Relaxed structures: Ibam SiS2(110) on R-3m CdCN2(01-12)

2 cells of SiS2(110) on 3 of CdCN2(01-12), with [001] along [01-1-1]; the film is strained by −3.8% and −4.6% in the plane and +1.6% along its normal. The learned potential PET-MAD placed the film on the substrate, for up to three pairs of terminations. DFT then relaxed up to 6 Å on each side of the interface, with the rest of the substrate held and the rest of the film rigid, and the same atoms of each slab alone.

The interface (21 C, 21 Cd, 42 N, 32 S and 16 Si atoms), relaxed in r2SCAN+rVV10:
132
Lattice="0 5.2726 0 -10.5986 0 0 0 0 51.2" pbc="T T F"
N -8.829 1.879 6.649
N -5.296 1.879 6.649
N -1.763 1.879 6.649
C -8.829 0.704 6.961
C -5.296 0.704 6.961
C -1.764 0.704 6.961
Cd -10.595 3.27 7.048
Cd -7.062 3.27 7.048
Cd -3.53 3.27 7.048
N -8.83 4.783 7.299
N -5.297 4.783 7.299
N -1.764 4.783 7.299
N -7.067 3.132 9.4
N -3.534 3.132 9.4
N -0.001 3.132 9.4
Cd -8.833 4.621 9.737
Cd -5.3 4.621 9.737
Cd -1.768 4.621 9.737
C -7.066 1.978 9.808
C -3.533 1.978 9.808
C 0 1.978 9.808
N -7.065 0.822 10.215
N -3.532 0.822 10.215
N 0.001 0.822 10.215
N -8.832 4.309 12.098
N -5.299 4.309 12.098
N -1.766 4.309 12.098
Cd -7.066 0.538 12.574
Cd -3.533 0.538 12.574
Cd 0 0.538 12.574
C -8.832 3.175 12.574
C -5.299 3.175 12.574
C -1.766 3.175 12.574
N -8.832 2.04 13.05
N -5.299 2.04 13.05
N -1.766 2.04 13.05
N -7.066 0.22 14.919
N -3.533 0.22 14.919
N 0 0.22 14.919
Cd -8.832 1.722 15.395
Cd -5.299 1.722 15.395
Cd -1.766 1.722 15.395
C -7.066 4.358 15.395
C -3.533 4.358 15.395
C 0 4.358 15.395
N -7.066 3.224 15.871
N -3.533 3.224 15.871
N 0 3.224 15.871
N -8.832 1.403 17.741
N -5.299 1.403 17.741
N -1.766 1.403 17.741
C -8.832 0.269 18.216
C -5.299 0.269 18.216
C -1.766 0.269 18.216
Cd -7.066 2.905 18.216
Cd -3.533 2.905 18.216
Cd 0 2.905 18.216
N -8.832 4.407 18.692
N -5.299 4.407 18.692
N -1.766 4.407 18.692
N -7.068 2.615 20.571
N -3.534 2.623 20.566
N 0 2.602 20.576
C -10.594 1.45 21
C -7.079 1.465 21.003
C -3.529 1.468 20.982
Cd -5.306 4.109 21.035
Cd -1.767 4.091 21.046
Cd -8.83 4.081 21.057
N -10.59 0.301 21.427
N -7.088 0.32 21.437
N -3.526 0.317 21.401
N -5.299 3.949 23.42
N -8.834 3.855 23.493
N -1.773 3.872 23.466
Cd -3.542 0.141 23.746
Cd -7.074 0.138 23.787
Cd -0.003 0.098 23.76
C -1.781 2.675 23.79
C -5.296 2.76 23.782
C -8.836 2.668 23.852
N -1.781 1.5 24.106
N -5.297 1.596 24.123
N -8.842 1.499 24.2
S -5.6 5.08 26.555
S -0.213 2.631 26.666
S -7.517 2.464 27.783
S -2.184 5.24 27.778
Si -5.908 1.149 28.169
Si -5.917 3.777 28.196
Si -0.604 1.297 28.253
Si -0.606 3.921 28.283
S -4.295 2.467 28.539
S -9.613 5.246 28.71
S -6.214 5.114 29.808
S -0.997 2.594 29.884
S -8.128 2.54 31.463
S -2.83 5.179 31.463
S -4.775 2.544 32.645
S -10.074 5.18 32.645
Si -8.482 1.226 33.083
Si -3.186 1.222 33.081
Si -8.485 3.858 33.081
Si -3.183 3.862 33.083
S -1.596 2.54 33.521
S -6.895 5.176 33.521
S -8.84 2.543 34.697
S -3.541 5.179 34.697
S -5.407 2.54 36.353
S -0.108 5.176 36.353
S -2.054 2.544 37.533
S -7.353 5.18 37.533
Si -5.762 1.226 37.971
Si -0.465 1.222 37.969
Si -5.764 3.858 37.969
Si -0.462 3.862 37.971
S -9.474 2.54 38.409
S -4.174 5.176 38.409
S -6.119 2.543 39.585
S -0.82 5.179 39.585
S -2.744 2.548 41.255
S -8.043 5.185 41.255
S -9.951 2.55 42.53
S -4.652 5.186 42.53
Si -8.337 1.229 42.882
Si -3.038 1.233 42.883
Si -8.338 3.869 42.883
Si -3.038 3.865 42.882
S -6.73 2.55 43.243
S -1.431 5.186 43.243
S -3.333 2.55 44.514
S -8.632 5.187 44.514

The strained slab of Ibam SiS2(110) alone (32 S and 16 Si atoms), relaxed in r2SCAN+rVV10:
48
Lattice="0 5.2726 0 -10.5986 0 0 0 0 32" pbc="T T F"
S -0.371 2.541 7.025
S -5.676 5.176 7.018
S -7.566 2.54 8.291
S -2.264 5.177 8.292
Si -5.955 1.218 8.651
Si -0.655 1.227 8.656
Si -5.955 3.862 8.651
Si -0.655 3.855 8.656
S -4.34 2.54 8.996
S -9.639 5.177 9.007
S -0.948 2.541 10.289
S -6.245 5.176 10.284
S -8.153 2.534 11.942
S -2.854 5.171 11.942
S -4.802 2.537 13.123
S -10.101 5.173 13.123
Si -8.51 1.219 13.56
Si -3.213 1.214 13.559
Si -8.512 3.851 13.559
Si -3.211 3.855 13.56
S -1.623 2.533 13.999
S -6.923 5.169 13.999
S -8.867 2.536 15.175
S -3.568 5.172 15.175
S -5.435 2.533 16.831
S -0.135 5.169 16.831
S -2.081 2.537 18.011
S -7.38 5.173 18.011
Si -5.789 1.219 18.449
Si -0.492 1.214 18.447
Si -5.792 3.851 18.447
Si -0.49 3.855 18.449
S -9.501 2.533 18.887
S -4.202 5.169 18.887
S -6.146 2.536 20.063
S -0.847 5.172 20.063
S -2.771 2.541 21.732
S -8.07 5.178 21.732
S -9.978 2.543 23.008
S -4.679 5.179 23.008
Si -8.365 1.222 23.36
Si -3.066 1.226 23.361
Si -8.365 3.862 23.361
Si -3.065 3.858 23.36
S -6.757 2.542 23.721
S -1.458 5.179 23.721
S -3.36 2.543 24.992
S -8.659 5.179 24.992
